Relaxed surfaces of Ta7Pd3Ni18 (P21/m)

Miller indices refer to the conventional cell with roughly a = 4.6 Å, b = 5.1 Å, c = 29.8 Å, beta = 94.5°. A slab's termination, or an adsorbate's site, needn't be the most stable one. Unless it was free, the lattice is the bulk crystal's, which may come from another functional.

A (001) slab (36 Ni, 6 Pd and 14 Ta atoms), relaxed in r2SCAN:
56
Lattice="4.573 0 0 0 5.1788 0 0 0 42.1821" pbc="T T F"
Pd 0.767 3.884 7.22
Pd 3.053 2.596 7.489
Pd 3.053 5.173 7.489
Ta 0.764 1.295 7.736
Ta 2.152 3.884 9.631
Ni 4.495 -0.001 9.721
Ni 2.157 1.295 9.72
Ni 4.495 2.59 9.721
Ta 3.663 1.295 11.787
Ni 1.373 2.598 11.765
Ni 3.628 3.884 11.754
Ni 1.373 5.171 11.765
Ni 0.549 1.295 13.839
Ni 2.826 2.594 13.839
Ta 0.535 3.884 13.831
Ni 2.826 5.174 13.839
Ni 4.294 0.004 15.909
Ta 2.009 1.295 15.915
Ni 4.294 2.585 15.909
Ni 2.004 3.884 15.908
Ni 3.473 1.295 17.983
Ni 1.185 2.594 17.983
Ta 3.471 3.884 17.981
Ni 1.185 5.174 17.983
Ni 2.652 0.004 20.055
Ta 0.366 1.295 20.056
Ni 2.652 2.585 20.055
Ni 0.366 3.884 20.054
Ni 1.832 1.295 22.128
Ni 4.118 2.594 22.127
Ta 1.831 3.884 22.126
Ni 4.118 5.175 22.127
Ni 1.012 0.005 24.199
Ta 3.3 1.295 24.201
Ni 1.012 2.584 24.199
Ni 3.297 3.884 24.199
Ni 0.194 1.295 26.274
Ni 2.476 2.594 26.273
Ta 0.189 3.884 26.267
Ni 2.476 5.175 26.273
Ni 3.944 0.005 28.343
Ni 3.944 2.585 28.343
Ni 1.649 3.884 28.343
Ta 1.662 1.295 28.351
Ni 0.824 0.008 30.417
Ni 3.143 1.295 30.428
Ni 0.824 2.581 30.417
Ta 3.108 3.884 30.395
Ni 2.276 0.001 32.461
Ni 2.276 2.589 32.461
Ni 0.04 3.884 32.462
Ta 0.046 1.295 32.551
Ta 1.433 3.884 34.446
Pd 3.718 0.006 34.693
Pd 3.718 2.583 34.693
Pd 1.431 1.295 34.962
